Relaxed point defects in PaCuY2O6 (R-3m)

Each is one defect in a periodic cell, named by the atoms that it adds and removes. Nearby atoms may have rearranged, and its site needn't be the most stable one. Unless it was free, the lattice is the bulk crystal's, which may come from another functional.

Pa in place of one O atom (Cu7O41Pa8Y14, charge +3), loosely relaxed in r2SCAN:
70
Lattice="-9.4097 3.2596 0 -1.8819 9.7788 0 -1.8819 -1.0865 -11.5936" pbc="T T T"
Pa -9.431 5.469 -11.589
Pa -5.623 5.505 -11.589
O -5.645 3.295 -10.994
O -3.765 0.062 -10.928
O -9.501 3.283 -10.928
O -11.258 6.529 -10.904
O -7.538 6.576 -10.911
O -3.737 6.574 -10.926
O -9.402 9.783 -10.85
O -7.581 2.248 -9.441
O -3.75 2.241 -9.443
O -5.63 5.513 -9.422
O -11.353 8.662 -9.366
O -9.34 5.401 -9.336
O -7.425 8.673 -9.335
O -3.869 8.669 -9.331
Y -5.666 3.182 -8.771
Y -3.77 0.167 -8.573
Y -9.546 3.187 -8.466
Y -11.206 6.492 -8.51
Y -7.573 6.543 -8.55
Y -3.687 6.536 -8.55
Y -9.416 9.785 -8.492
O -5.668 1.16 -7.658
O -1.907 1.13 -7.626
O -9.401 7.615 -7.623
O -11.275 10.844 -7.631
O -4.066 4.338 -7.358
O -7.095 4.39 -7.343
Cu -5.652 1.282 -5.854
Pa -5.59 4.62 -5.906
Cu -5.564 7.41 -5.938
Cu -1.687 1.315 -5.809
Cu -9.648 7.493 -5.823
Cu -11.246 11.162 -5.817
Cu -2.765 3.645 -5.704
Cu -8.612 3.88 -5.682
O -7.1 4.422 -4.395
O -4.106 4.469 -4.357
O -7.537 10.93 -4.054
O -1.923 1.139 -3.994
O -9.415 7.659 -4.03
O -5.623 7.669 -4.044
O -11.288 10.9 -3.997
Y -3.739 8.755 -3.156
Y -3.8 2.145 -3.105
Y -7.526 2.169 -3.104
Y -9.533 5.546 -3.122
Y -1.804 5.553 -3.118
Y -7.505 8.722 -3.128
Y -5.655 5.623 -2.864
O -9.329 3.364 -2.263
O -1.972 3.359 -2.291
O -5.659 3.35 -2.192
O -7.567 6.536 -2.214
O -3.734 6.533 -2.189
O -9.389 9.823 -2.233
O -5.659 9.825 -2.212
O -9.464 5.5 -0.759
O -3.787 2.191 -0.709
O -1.839 5.479 -0.703
O -7.526 8.722 -0.715
O -3.742 8.75 -0.746
O -9.404 11.965 -0.714
O -5.673 5.5 -0.628
Pa -9.423 3.307 -0.056
Pa -1.888 3.305 -0.081
Pa -5.684 3.283 -0.032
Pa -9.392 9.799 -0.004
Pa -5.641 9.809 -0.007

Pa in place of one O atom (Cu7O41Pa8Y14, charge +5), loosely relaxed in r2SCAN:
70
Lattice="-9.4097 3.2596 0 -1.8819 9.7788 0 -1.8819 -1.0865 -11.5936" pbc="T T T"
Pa -5.625 5.506 -11.584
Pa -11.27 8.725 -11.583
O -5.643 3.302 -10.995
O -3.767 0.066 -10.924
O -9.498 3.288 -10.931
O -11.253 6.538 -10.902
O -7.525 6.575 -10.901
O -3.752 6.566 -10.907
O -9.395 9.779 -10.849
O -7.575 2.232 -9.454
O -3.745 2.24 -9.434
O -9.335 5.412 -9.351
O -5.646 5.479 -9.364
O -11.356 8.673 -9.347
O -7.424 8.663 -9.31
O -3.878 8.655 -9.331
Y -5.672 3.169 -8.788
Y -3.773 0.17 -8.588
Y -9.534 3.182 -8.589
Y -11.198 6.484 -8.575
Y -7.571 6.537 -8.556
Y -3.702 6.521 -8.545
Y -9.407 9.79 -8.506
O -1.872 1.119 -7.618
O -5.662 1.165 -7.647
O -9.435 7.615 -7.6
O -11.272 10.884 -7.612
O -7.256 4.24 -7.293
O -4.02 4.278 -7.304
Cu -5.672 1.28 -5.853
Pa -5.65 4.459 -5.896
Cu -5.618 7.211 -5.86
Cu -1.682 1.168 -5.831
Cu -8.58 3.793 -5.762
Cu -2.68 4.184 -5.781
Cu -9.632 7.605 -5.823
Cu -11.241 11.097 -5.821
O -7.177 4.332 -4.386
O -4.116 4.375 -4.383
O -9.454 7.679 -4.051
O -7.528 10.971 -4.063
O -1.87 1.156 -4.047
O -5.623 7.683 -4.036
O -11.266 10.968 -4.027
Y -7.507 2.19 -3.062
Y -3.803 2.166 -3.065
Y -9.526 5.563 -3.077
Y -1.785 5.589 -3.054
Y -7.479 8.746 -3.112
Y -3.757 8.762 -3.129
Y -5.641 5.64 -2.877
O -9.341 3.372 -2.252
O -1.968 3.372 -2.293
O -5.646 3.364 -2.201
O -7.566 6.544 -2.243
O -3.724 6.54 -2.203
O -9.375 9.834 -2.226
O -5.65 9.844 -2.22
O -9.462 5.512 -0.754
O -3.784 2.196 -0.709
O -1.834 5.491 -0.695
O -7.516 8.724 -0.716
O -3.749 8.746 -0.74
O -9.405 11.969 -0.704
O -5.667 5.511 -0.647
Pa -0.02 0.042 -0.058
Pa -1.891 3.31 -0.083
Pa -5.676 3.286 -0.045
Pa -7.539 6.563 -0.017
Pa -5.639 9.812 -0.003

Pa in place of one O atom (Cu7O41Pa8Y14, charge +7), loosely relaxed in r2SCAN:
70
Lattice="-9.4097 3.2596 0 -1.8819 9.7788 0 -1.8819 -1.0865 -11.5936" pbc="T T T"
O -4.155 6.736 -11.263
O -7.134 6.751 -11.265
O -5.642 9.345 -11.249
O -11.289 6.519 -10.951
O -5.604 3.241 -10.9
O -9.403 3.315 -10.895
O -9.455 9.753 -10.897
Pa -5.653 7.596 -9.614
O -3.75 1.946 -9.471
O -7.512 2.176 -9.465
O -9.197 5.593 -9.488
O -11.529 8.782 -9.481
O -5.644 5.519 -9.296
O -3.847 8.634 -9.305
O -7.443 8.657 -9.314
Y -11.293 6.528 -8.674
Y -9.378 3.2 -8.556
Y -9.36 9.83 -8.554
Y -5.703 3.267 -8.538
Y -3.717 0.437 -7.88
Y -7.933 6.334 -7.859
Y -3.415 6.256 -7.87
O -1.68 1.243 -7.64
O -3.718 4.102 -7.567
O -9.642 7.698 -7.593
O -11.138 10.876 -7.592
O -5.73 1.206 -7.526
O -7.597 4.203 -7.525
O -5.667 7.597 -7.499
Cu -1.699 1.262 -5.841
Cu -3.733 4.164 -5.759
Cu -9.602 7.694 -5.788
Cu -11.079 10.899 -5.8
Cu -5.751 1.166 -5.722
Cu -7.587 4.18 -5.72
Cu -5.713 7.565 -5.734
O -1.862 1.16 -4.078
O -3.764 4.359 -3.981
O -9.426 7.619 -4.012
O -5.701 7.57 -3.992
O -11.218 10.851 -4.037
O -7.564 4.312 -3.94
O -7.515 10.843 -3.944
Y -3.742 8.711 -3.486
Y -3.743 2.21 -3.176
Y -5.7 5.391 -3.174
Y -1.863 5.441 -3.183
Y -9.425 5.476 -3.176
Y -7.567 8.665 -3.177
Y -7.488 2.133 -3.132
O -3.746 6.672 -2.279
O -5.492 9.707 -2.27
O -9.571 3.187 -2.247
O -1.876 3.233 -2.174
O -5.634 3.257 -2.172
O -7.521 6.535 -2.177
O -9.441 9.778 -2.166
O -5.652 5.418 -0.76
O -1.878 5.366 -0.766
O -9.357 5.471 -0.759
O -7.582 8.725 -0.772
O -3.773 2.189 -0.746
O -9.392 11.958 -0.742
Pa -3.754 6.289 -0.259
Pa -5.847 9.891 -0.252
Pa -9.217 3.384 -0.232
Pa -1.854 3.189 -0.059
Pa -7.476 6.587 -0.063
Pa -9.493 9.79 -0.056
Pa -5.641 3.263 -0.026

Pa in place of one O atom (Cu7O41Pa8Y14, charge +2, atomic moments summing to 0.9 μB), loosely relaxed in r2SCAN:
70
Lattice="-9.4097 3.2596 0 -1.8819 9.7788 0 -1.8819 -1.0865 -11.5936" pbc="T T T"
O -3.751 -0.089 -11.012
O -3.825 6.544 -10.956
O -7.456 6.579 -10.992
O -5.625 3.239 -10.94
O -9.394 3.283 -10.937
O -11.29 6.509 -10.912
O -9.438 9.779 -10.936
Pa -5.665 7.624 -9.83
O -7.52 2.178 -9.461
O -3.787 2.126 -9.388
O -9.352 5.442 -9.396
O -11.306 8.707 -9.395
O -3.783 8.674 -9.26
O -5.701 5.455 -9.248
O -7.48 8.728 -9.245
Y -9.424 3.202 -8.59
Y -5.69 3.299 -8.577
Y -11.288 6.519 -8.613
Y -9.356 9.799 -8.588
Y -3.461 6.342 -8.163
Y -3.781 0.367 -8.091
Y -7.83 6.314 -8.098
O -1.793 1.193 -7.603
O -3.714 4.23 -7.569
O -9.528 7.617 -7.573
O -5.657 7.608 -7.614
O -11.152 10.86 -7.597
O -5.725 1.223 -7.535
O -7.612 4.209 -7.534
Cu -1.807 1.197 -5.816
Cu -3.732 4.28 -5.771
Cu -9.495 7.623 -5.779
Cu -5.685 7.584 -5.831
Cu -11.159 10.859 -5.811
Cu -5.712 1.159 -5.744
Cu -7.581 4.241 -5.742
O -5.691 7.576 -4.068
O -1.866 1.145 -4.046
O -7.547 4.33 -3.963
O -3.76 4.361 -3.986
O -9.419 7.61 -3.997
O -11.241 10.844 -4.041
O -7.524 10.854 -3.967
Y -3.757 8.697 -3.349
Y -7.515 2.148 -3.115
Y -3.75 2.195 -3.142
Y -5.669 5.425 -3.138
Y -1.868 5.436 -3.128
Y -9.411 5.457 -3.124
Y -7.546 8.676 -3.138
O -9.519 3.204 -2.276
O -3.761 6.642 -2.287
O -5.548 9.713 -2.308
O -1.877 3.243 -2.223
O -5.642 3.262 -2.237
O -7.502 6.536 -2.233
O -9.428 9.779 -2.225
O -3.774 2.196 -0.794
O -5.653 5.411 -0.785
O -1.862 5.384 -0.776
O -9.368 5.472 -0.785
O -7.576 8.696 -0.786
O -9.389 11.95 -0.782
Pa -9.313 3.318 -0.156
Pa -3.757 6.414 -0.161
Pa -5.744 9.834 -0.181
Pa -1.863 3.207 -0.051
Pa -5.642 3.26 -0.063
Pa -7.492 6.556 -0.051
Pa -9.455 9.79 -0.05

Pa in place of one O atom (Cu7O41Pa8Y14, charge +4, atomic moments summing to 0.6 μB), loosely relaxed in r2SCAN:
70
Lattice="-9.4097 3.2596 0 -1.8819 9.7788 0 -1.8819 -1.0865 -11.5936" pbc="T T T"
Pa -5.619 5.507 -11.589
Pa -11.275 8.717 -11.588
O -5.641 3.301 -10.996
O -3.761 0.067 -10.929
O -9.499 3.284 -10.925
O -11.249 6.535 -10.904
O -7.526 6.578 -10.908
O -3.745 6.571 -10.911
O -9.4 9.779 -10.849
O -7.577 2.237 -9.449
O -3.745 2.246 -9.442
O -5.637 5.491 -9.387
O -9.333 5.405 -9.345
O -11.357 8.667 -9.35
O -7.419 8.671 -9.326
O -3.874 8.661 -9.324
Y -5.668 3.177 -8.783
Y -3.769 0.176 -8.588
Y -7.57 6.544 -8.555
Y -9.536 3.186 -8.532
Y -11.187 6.488 -8.545
Y -3.696 6.527 -8.543
Y -9.409 9.784 -8.499
O -5.663 1.162 -7.652
O -1.894 1.132 -7.625
O -9.399 7.615 -7.618
O -11.272 10.863 -7.622
O -7.205 4.295 -7.314
O -4.072 4.286 -7.315
Cu -5.664 1.278 -5.854
Pa -5.645 4.519 -5.894
Cu -5.611 7.289 -5.888
Cu -1.707 1.298 -5.823
Cu -8.602 3.879 -5.759
Cu -2.727 3.856 -5.762
Cu -9.639 7.534 -5.824
Cu -11.241 11.113 -5.82
O -7.163 4.371 -4.375
O -4.141 4.386 -4.369
O -7.53 10.96 -4.06
O -1.903 1.163 -4.023
O -9.415 7.672 -4.036
O -5.622 7.678 -4.034
O -11.272 10.939 -4.014
Y -7.515 2.189 -3.079
Y -3.8 2.165 -3.081
Y -9.522 5.557 -3.101
Y -1.78 5.573 -3.086
Y -7.492 8.735 -3.119
Y -3.747 8.762 -3.142
Y -5.639 5.629 -2.866
O -9.339 3.369 -2.258
O -1.964 3.372 -2.292
O -5.657 3.358 -2.189
O -7.558 6.54 -2.226
O -3.722 6.535 -2.202
O -9.379 9.834 -2.229
O -5.65 9.838 -2.218
O -9.457 5.507 -0.758
O -3.782 2.196 -0.709
O -1.833 5.488 -0.699
O -7.518 8.727 -0.715
O -3.744 8.746 -0.746
O -9.407 11.968 -0.705
O -5.666 5.508 -0.635
Pa -0.02 0.043 -0.055
Pa -1.885 3.311 -0.085
Pa -5.676 3.286 -0.038
Pa -7.539 6.562 -0.005
Pa -5.633 9.813 -0.007

Pa in place of one O atom (Cu7O41Pa8Y14, charge +6, atomic moments summing to 0.6 μB), loosely relaxed in r2SCAN:
70
Lattice="-9.4097 3.2596 0 -1.8819 9.7788 0 -1.8819 -1.0865 -11.5936" pbc="T T T"
Pa -5.621 5.508 -11.586
O -5.646 3.313 -10.998
O -3.765 0.074 -10.931
O -9.504 3.284 -10.929
O -11.25 6.537 -10.911
O -7.529 6.574 -10.907
O -3.749 6.559 -10.91
O -9.393 9.777 -10.845
O -7.576 2.246 -9.447
O -3.749 2.273 -9.44
O -9.348 5.399 -9.357
O -11.338 8.661 -9.352
O -5.649 5.509 -9.332
O -3.894 8.648 -9.319
O -7.413 8.662 -9.297
Y -5.676 3.195 -8.802
Y -3.774 0.208 -8.612
Y -9.548 3.173 -8.588
Y -11.197 6.477 -8.578
Y -7.618 6.525 -8.6
Y -3.654 6.504 -8.591
Y -9.399 9.793 -8.506
O -1.881 1.119 -7.616
O -5.657 1.191 -7.642
O -9.425 7.611 -7.6
O -11.274 10.874 -7.613
O -4.057 4.324 -7.264
O -7.222 4.284 -7.244
Cu -5.663 1.263 -5.854
Cu -5.582 7.321 -5.859
Cu -1.692 1.159 -5.83
Cu -8.619 3.813 -5.768
Cu -2.656 4.227 -5.784
Pa -5.647 4.314 -5.821
Cu -9.63 7.612 -5.826
Cu -11.243 11.086 -5.823
O -7.182 4.305 -4.365
O -4.104 4.356 -4.364
O -5.63 7.65 -4.096
O -9.458 7.68 -4.056
O -7.527 10.985 -4.071
O -1.867 1.153 -4.047
O -11.267 10.963 -4.03
Y -3.789 2.146 -3.056
Y -7.516 2.18 -3.051
Y -9.521 5.564 -3.082
Y -1.794 5.588 -3.057
Y -7.514 8.75 -3.109
Y -3.724 8.775 -3.127
Y -5.64 5.601 -2.858
O -9.347 3.366 -2.252
O -1.969 3.371 -2.295
O -7.55 6.55 -2.256
O -5.644 3.357 -2.191
O -3.744 6.55 -2.205
O -9.373 9.827 -2.231
O -5.647 9.809 -2.231
O -9.458 5.511 -0.765
O -3.782 2.19 -0.714
O -1.841 5.495 -0.704
O -7.516 8.723 -0.722
O -3.746 8.746 -0.732
O -9.406 11.965 -0.703
O -5.671 5.509 -0.641
Pa -9.426 3.305 -0.052
Pa -1.886 3.316 -0.09
Pa -5.679 3.279 -0.036
Pa -7.549 6.56 -0.026
Pa -9.385 9.807 -0.001
Pa -5.643 9.816 -0.001

Pa in place of one Cu atom (Cu6O42Pa8Y14, charge +4), loosely relaxed in r2SCAN:
70
Lattice="-9.4097 3.2596 0 -1.8819 9.7788 0 -1.8819 -1.0865 -11.5936" pbc="T T T"
Pa -11.274 2.186 -11.592
Pa -5.6 5.451 -11.585
Pa -11.267 8.702 -11.564
Pa -7.518 2.168 -11.54
O -7.512 6.568 -10.995
O -3.744 0.047 -10.917
O -9.447 3.24 -10.891
O -5.604 3.238 -10.9
O -11.276 6.533 -10.888
O -3.741 6.528 -10.873
O -9.37 9.808 -10.846
O -3.745 2.201 -9.369
O -9.389 5.413 -9.414
O -5.67 5.44 -9.432
O -11.282 8.701 -9.362
O -7.452 8.722 -9.416
O -7.533 2.278 -9.34
O -3.848 8.676 -9.33
Y -7.611 6.6 -8.773
Y -9.531 3.219 -8.557
Y -3.776 0.121 -8.534
Y -5.597 3.249 -8.541
Y -11.271 6.533 -8.506
Y -3.723 6.5 -8.534
Y -9.38 9.825 -8.489
O -5.639 1.124 -7.591
O -1.862 1.118 -7.584
O -9.36 7.615 -7.616
O -11.284 10.893 -7.587
O -3.82 4.4 -7.548
O -5.82 7.224 -7.314
O -7.387 4.675 -7.23
Cu -5.677 1.136 -5.79
Cu -1.621 1.052 -5.801
Cu -8.428 3.674 -5.767
Cu -3.854 4.406 -5.763
Pa -6.52 6.033 -5.797
Cu -9.288 7.561 -5.83
Cu -11.182 11.101 -5.808
O -7.383 4.689 -4.322
O -5.854 7.244 -4.293
O -1.798 1.103 -4.011
O -3.778 4.364 -3.981
O -9.326 7.596 -4.042
O -11.231 10.902 -4.027
O -7.498 10.862 -3.99
Y -3.743 2.154 -3.108
Y -1.856 5.446 -3.084
Y -9.416 5.491 -3.051
Y -7.531 8.72 -3.058
Y -3.602 8.773 -3.068
Y -9.344 11.852 -3.027
Y -5.532 5.377 -2.822
O -5.585 9.703 -2.278
O -9.292 3.302 -2.245
O -5.67 3.257 -2.173
O -1.857 3.296 -2.229
O -7.475 6.518 -2.153
O -3.743 6.574 -2.207
O -9.391 9.767 -2.213
O -3.757 2.164 -0.75
O -9.407 5.453 -0.709
O -1.86 5.453 -0.704
O -7.521 8.74 -0.699
O -3.686 8.74 -0.718
O -9.39 11.928 -0.662
O -5.609 5.417 -0.603
Pa -5.609 9.811 -0.06
Pa -1.869 3.278 -0.025
Pa -7.531 6.528 -0.015

Pa in place of one Cu atom (Cu6O42Pa8Y14, charge +3, atomic moments summing to 0.8 μB), loosely relaxed in r2SCAN:
70
Lattice="-9.4097 3.2596 0 -1.8819 9.7788 0 -1.8819 -1.0865 -11.5936" pbc="T T T"
Pa -5.603 5.443 -11.584
Pa -11.276 8.686 -11.565
Pa -7.531 2.16 -11.538
O -7.518 6.557 -10.994
O -3.749 0.038 -10.92
O -9.457 3.225 -10.889
O -5.616 3.231 -10.901
O -11.279 6.507 -10.883
O -3.738 6.525 -10.885
O -9.388 9.808 -10.846
O -3.764 2.197 -9.373
O -9.376 5.39 -9.39
O -5.659 5.442 -9.445
O -11.286 8.669 -9.375
O -7.47 8.724 -9.428
O -7.544 2.286 -9.326
O -3.851 8.666 -9.343
Y -7.601 6.604 -8.767
Y -3.784 0.098 -8.526
Y -9.559 3.177 -8.484
Y -5.607 3.26 -8.53
Y -11.274 6.499 -8.504
Y -3.711 6.494 -8.545
Y -9.405 9.827 -8.481
O -5.65 1.115 -7.595
O -1.911 1.104 -7.592
O -9.363 7.614 -7.619
O -11.316 10.823 -7.609
O -3.806 4.389 -7.549
O -5.786 7.354 -7.356
O -7.206 4.81 -7.23
Cu -1.531 0.997 -5.794
Cu -5.703 1.119 -5.792
Cu -8.373 3.776 -5.773
Cu -3.843 4.408 -5.763
Pa -6.422 6.147 -5.801
Cu -9.276 7.555 -5.833
Cu -11.173 11.21 -5.803
O -7.287 4.83 -4.349
O -5.78 7.336 -4.244
O -1.857 1.102 -3.988
O -3.787 4.36 -3.979
O -9.326 7.592 -4.043
O -11.276 10.82 -3.996
O -7.508 10.842 -3.991
Y -3.75 2.139 -3.11
Y -1.87 5.442 -3.09
Y -9.429 5.472 -3.087
Y -3.617 8.757 -3.099
Y -9.385 11.824 -3.074
Y -7.529 8.706 -3.045
Y -5.545 5.373 -2.813
O -9.296 3.293 -2.27
O -5.606 9.703 -2.255
O -5.7 3.249 -2.178
O -1.859 3.279 -2.229
O -3.755 6.553 -2.184
O -9.391 9.756 -2.214
O -7.486 6.516 -2.142
O -3.768 2.163 -0.748
O -9.412 5.435 -0.717
O -1.861 5.439 -0.701
O -7.529 8.729 -0.686
O -3.692 8.734 -0.729
O -9.402 11.917 -0.675
O -5.627 5.406 -0.593
Pa -5.615 9.806 -0.051
Pa -9.399 3.266 -0.011
Pa -1.874 3.268 -0.026
Pa -7.543 6.512 0

Pa in place of one Y atom (Cu16O96Pa17Y31, charge +2), relaxed in r2SCAN:
160
Lattice="7.5278 -4.3462 -11.5936 0 8.6923 -11.5936 7.5278 4.3462 11.5936" pbc="T T T"
Pa 7.528 4.345 -23.181
O 7.528 4.345 -21
Y 7.528 2.164 -20.107
Y 5.639 5.435 -20.107
Y 9.416 5.435 -20.107
Cu 7.528 0.017 -17.385
Cu 5.731 3.306 -17.401
Cu 9.324 3.306 -17.401
Cu 7.528 6.421 -17.401
Cu 3.78 6.51 -17.385
Cu 11.276 6.509 -17.385
O 7.528 0.02 -15.575
O 5.743 3.314 -15.592
O 9.313 3.314 -15.591
O 7.528 6.407 -15.592
O 3.782 6.508 -15.575
O 11.274 6.508 -15.575
Pa 7.528 4.345 -14.687
O 7.528 2.271 -13.831
O 5.731 5.383 -13.832
O 9.325 5.383 -13.832
O 7.528 -2.168 -12.286
O 5.68 1.101 -12.301
O 9.376 1.101 -12.301
O 7.528 4.345 -12.31
O 3.794 4.367 -12.301
O 11.261 4.367 -12.301
O 1.887 7.602 -12.286
O 5.642 7.568 -12.301
O 9.413 7.568 -12.301
O 13.168 7.602 -12.286
Pa 5.648 -1.09 -11.586
Pa 9.408 -1.09 -11.586
Pa 3.768 2.175 -11.6
Pa 11.287 2.175 -11.6
Pa 1.88 5.434 -11.586
Pa 13.175 5.434 -11.586
Pa 3.761 8.691 -11.586
Pa 7.528 8.687 -11.6
Pa 11.295 8.691 -11.586
Pa 7.528 2.162 -11.541
Pa 5.637 5.437 -11.541
Pa 9.418 5.437 -11.541
O 7.528 0.007 -10.881
O 5.662 3.268 -10.883
O 9.393 3.268 -10.883
O 3.77 6.514 -10.88
O 7.528 6.499 -10.883
O 11.285 6.514 -10.88
O 5.645 -1.09 -9.403
O 9.41 -1.089 -9.403
O 3.768 2.175 -9.417
O 7.528 2.168 -9.384
O 11.287 2.175 -9.417
O 1.88 5.432 -9.403
O 5.642 5.434 -9.384
O 9.413 5.434 -9.384
O 13.175 5.432 -9.403
O 3.762 8.693 -9.403
O 7.528 8.686 -9.417
O 11.293 8.692 -9.403
Y 3.76 -0.001 -8.506
Y 7.528 -0.006 -8.491
Y 11.295 -0.001 -8.506
Y 1.88 3.255 -8.506
Y 5.639 3.255 -8.475
Y 9.416 3.255 -8.475
Y 13.175 3.255 -8.506
Y 3.76 6.52 -8.49
Y 7.528 6.526 -8.475
Y 11.296 6.52 -8.49
Y 5.648 9.781 -8.506
Y 9.407 9.781 -8.506
O 7.528 -2.178 -7.599
O 5.641 1.082 -7.597
O 9.414 1.082 -7.597
O 3.759 4.343 -7.597
O 7.528 4.345 -7.593
O 11.297 4.343 -7.597
O 1.878 7.607 -7.598
O 5.645 7.61 -7.597
O 9.41 7.61 -7.597
O 13.177 7.607 -7.598
Cu 5.64 1.075 -5.795
Cu 9.415 1.075 -5.795
Cu 3.752 4.346 -5.794
Cu 7.528 4.345 -5.79
Cu 11.304 4.345 -5.795
Cu 5.639 7.615 -5.795
Cu 9.416 7.615 -5.795
O 1.88 1.085 -3.991
O 5.644 1.073 -3.99
O 9.412 1.073 -3.99
O 13.176 1.085 -3.991
O 7.528 4.346 -3.986
O 3.752 4.35 -3.99
O 11.304 4.35 -3.99
O 5.636 7.613 -3.99
O 9.42 7.613 -3.99
O 7.528 10.867 -3.991
Y 5.61 -1.05 -3.081
Y 9.446 -1.05 -3.081
Y 3.759 2.17 -3.09
Y 7.528 2.174 -3.092
Y 11.296 2.17 -3.09
Y 1.896 5.383 -3.081
Y 5.647 5.431 -3.092
Y 9.408 5.431 -3.092
Y 13.159 5.383 -3.081
Y 3.814 8.704 -3.081
Y 7.528 8.697 -3.09
Y 11.242 8.704 -3.081
O 3.771 -0.003 -2.193
O 7.528 -0.033 -2.209
O 11.285 -0.003 -2.193
O 1.883 3.266 -2.193
O 5.643 3.258 -2.199
O 9.412 3.257 -2.199
O 13.172 3.266 -2.193
O 3.736 6.535 -2.209
O 7.528 6.521 -2.198
O 11.32 6.534 -2.209
O 5.641 9.773 -2.193
O 9.415 9.773 -2.193
O 3.76 2.17 -0.695
O 7.528 2.158 -0.709
O 11.296 2.17 -0.695
O 5.633 5.439 -0.709
O 9.422 5.439 -0.709
O 7.528 8.697 -0.695
Pa 5.646 3.259 -0.012
Pa 9.409 3.259 -0.012
Pa 7.528 6.518 -0.012
O 1.883 1.086 0.694
O 5.647 1.072 0.678
O 9.408 1.072 0.678
O 13.172 1.086 0.694
O 7.528 4.345 0.674
O 3.753 4.354 0.678
O 11.303 4.354 0.678
O 5.633 7.61 0.678
O 9.423 7.61 0.678
O 7.528 10.863 0.694
O 5.641 3.256 2.172
O 9.414 3.256 2.172
O 7.528 6.524 2.172
Y 7.528 4.345 3.082
O 3.766 2.173 3.997
O 7.528 2.175 3.988
O 11.289 2.173 3.997
O 5.648 5.431 3.988
O 9.407 5.431 3.988
O 7.528 8.689 3.997
Cu 7.528 2.174 5.795
Cu 5.648 5.43 5.795
Cu 9.408 5.43 5.795
Y 5.653 3.263 8.502
Y 9.402 3.263 8.502
Y 7.528 6.51 8.502
O 7.528 4.345 9.405
